Relaxed surfaces of AgPd (R-3m)

Miller indices refer to the conventional cell with roughly a = 2.8 Å, c = 27.8 Å. A slab's termination, or an adsorbate's site, needn't be the most stable one. Unless it was free, the lattice is the bulk crystal's, which may come from another functional.

A (0001) slab (2 Ag and 2 Pd atoms), relaxed in RPBE:
4
Lattice="2.8839 0 0 -1.442 2.4975 0 0 0 21.388" pbc="T T F"
Ag 0 0 7.211
Pd 0 1.665 9.548
Pd 1.442 0.833 11.84
Ag 0 0 14.177

A (0001) slab with OH added as an adsorbate (6 Ag, 1 H, 1 O and 6 Pd atoms), relaxed in RPBE with the first 6 atoms held:
14
Lattice="0 4.9951 0 -4.3259 2.4975 0 0 0 21.388" pbc="T T F"
Ag 0 0 5.961
Ag -1.442 2.498 5.961
Ag -2.884 4.995 5.961
Pd -2.884 1.665 8.298
Pd 0 1.665 8.298
Pd -1.442 4.163 8.298
Pd -1.439 0.831 10.582
Pd -2.883 3.333 10.582
Pd -0.002 3.329 10.582
Ag -0.043 0.025 12.918
Ag -1.398 2.522 12.919
Ag -2.883 4.945 12.918
O -2.885 6.66 14.503
H -2.89 6.661 15.474

A (0001) slab with OH added as an adsorbate (6 Ag, 1 H, 1 O and 6 Pd atoms), relaxed in RPBE with the first 6 atoms held:
14
Lattice="0 4.9951 0 -4.3259 2.4975 0 0 0 21.388" pbc="T T F"
Ag 0 0 5.961
Ag -1.442 2.498 5.961
Ag -2.884 4.995 5.961
Pd -2.884 1.665 8.298
Pd 0 1.665 8.298
Pd -1.442 4.163 8.298
Pd -1.442 0.833 10.591
Pd -2.884 3.33 10.591
Pd 0 3.33 10.561
Ag 0 0.032 12.928
Ag -1.469 2.482 12.928
Ag -2.856 4.979 12.927
O -0.001 3.33 14.542
H -0.011 3.327 15.513
